Relaxed structures: Fm-3m SnF3(100) on I4/mmm Ca4As2O(001)

1 cell of SnF3(100) on 2 of Ca4As2O(001), with [01-1] along [1-10]; the film is strained by +4.3% and +4.3% in the plane and −1.0% along its normal. The learned potential PET-MAD placed the film on the substrate, for up to three pairs of terminations. DFT then relaxed up to 6 Å on each side of the interface, with the rest of the substrate held and the rest of the film rigid, and the same atoms of each slab alone.

The interface (12 As, 24 Ca, 30 F, 6 O and 10 Sn atoms), relaxed in r2SCAN+rVV10:
82
Lattice="4.5304 4.5304 0 -4.5304 4.5304 0 0 0 56" pbc="T T F"
Ca 0.002 0.004 7.403
Ca 0.002 4.535 7.403
As 2.263 2.263 7.809
As 2.263 6.793 7.809
Ca -0.003 2.265 9.923
Ca -2.268 4.53 9.921
O -0.001 4.529 9.873
Ca 2.263 4.53 9.921
O 4.53 4.529 9.873
Ca -0.003 6.795 9.923
As -2.265 2.265 12.021
As 2.265 2.265 12.021
Ca 0 0 12.55
Ca 0 4.53 12.55
Ca -2.265 2.265 14.966
Ca 2.265 2.265 14.966
As 0 0 15.495
As 0 4.53 15.495
O -2.265 2.265 17.598
Ca 0 2.265 17.598
O 2.265 2.265 17.598
Ca -2.265 4.53 17.598
Ca 2.265 4.53 17.598
Ca 0 6.795 17.598
As 0 0 19.7
As 0 4.53 19.7
Ca -2.265 2.265 20.23
Ca 2.265 2.265 20.23
Ca 0 0 22.645
Ca 0 4.53 22.645
As -2.265 2.265 23.174
As 2.265 2.265 23.174
O 4.52 4.536 24.991
O 0.018 4.531 25.131
Ca -0.027 2.257 25.208
Ca 2.278 4.556 25.178
Ca -2.276 4.505 25.256
Ca 0.023 6.812 25.258
As -2.269 6.735 27.173
As -2.3 2.355 27.338
Ca 0.269 4.432 28.098
Ca 4.118 4.805 28.491
F 0.12 2.496 29.508
F 2.105 4.322 29.582
Sn -2.239 6.653 29.712
F -0.269 7.385 29.695
F -1.023 4.881 29.807
Sn -2.342 2.828 30.124
F -3.4 4.879 30.141
F -2.118 6.906 31.625
F -0.778 3.348 31.971
F -0.768 1.296 33.904
F -2.874 3.175 33.904
Sn -0.876 3.292 33.903
F 1.12 3.413 33.91
F -1.008 5.288 33.909
Sn -0.873 7.821 33.902
F -0.883 3.295 35.89
F -0.868 7.825 36.215
F 1.657 3.175 38.202
Sn -0.873 3.291 38.2
F -3.411 3.413 38.208
F 3.522 5.288 38.207
F -0.768 5.826 38.202
Sn -0.876 7.822 38.201
F -0.883 7.825 40.188
F -0.868 3.295 40.512
F -0.768 1.296 42.5
F -2.874 3.175 42.499
Sn -0.876 3.292 42.498
F 1.12 3.413 42.506
F -1.008 5.288 42.504
Sn -0.873 7.821 42.497
F -0.903 3.308 44.526
F 3.276 3.682 44.666
F 1.281 3.559 46.472
F 3.379 5.656 46.49
F -1.205 6.146 46.539
F 0.788 8.138 46.56
Sn -0.945 3.355 46.683
Sn 3.352 3.583 46.662
F 3.141 3.77 48.547

The strained slab of Fm-3m SnF3(100) alone (30 F and 10 Sn atoms), relaxed in r2SCAN+rVV10:
40
Lattice="4.5304 4.5304 0 -4.5304 4.5304 0 0 0 34.56" pbc="T T F"
F 3.223 3.867 6.967
Sn -0.912 3.496 8.81
Sn 3.387 3.725 8.854
F -1.113 1.273 8.986
F -3.709 3.745 8.981
F 1.31 3.692 9
F -1.164 6.292 9
F 3.273 3.855 10.839
F -0.859 3.438 10.952
F -0.734 1.421 12.983
F -2.84 3.3 12.983
Sn -0.843 3.417 12.982
F 1.153 3.539 12.989
F -0.974 5.413 12.988
Sn -0.839 7.946 12.981
F -0.849 3.42 14.969
F -0.835 7.95 15.293
F 1.69 3.3 17.28
Sn -0.839 3.416 17.278
F -3.377 3.539 17.287
F 3.556 5.413 17.285
F -0.734 5.951 17.28
Sn -0.843 7.947 17.279
F -0.849 7.95 19.266
F -0.835 3.42 19.591
F -0.734 1.421 21.578
F -2.84 3.3 21.578
Sn -0.843 3.417 21.577
F 1.153 3.539 21.584
F -0.974 5.413 21.583
Sn -0.839 7.946 21.576
F -0.87 3.433 23.604
F 3.31 3.807 23.744
F -1.117 1.251 25.569
F -3.708 3.732 25.638
F 1.315 3.684 25.55
F -1.171 6.271 25.618
Sn 3.385 3.709 25.74
Sn -0.911 3.48 25.762
F 3.175 3.895 27.625
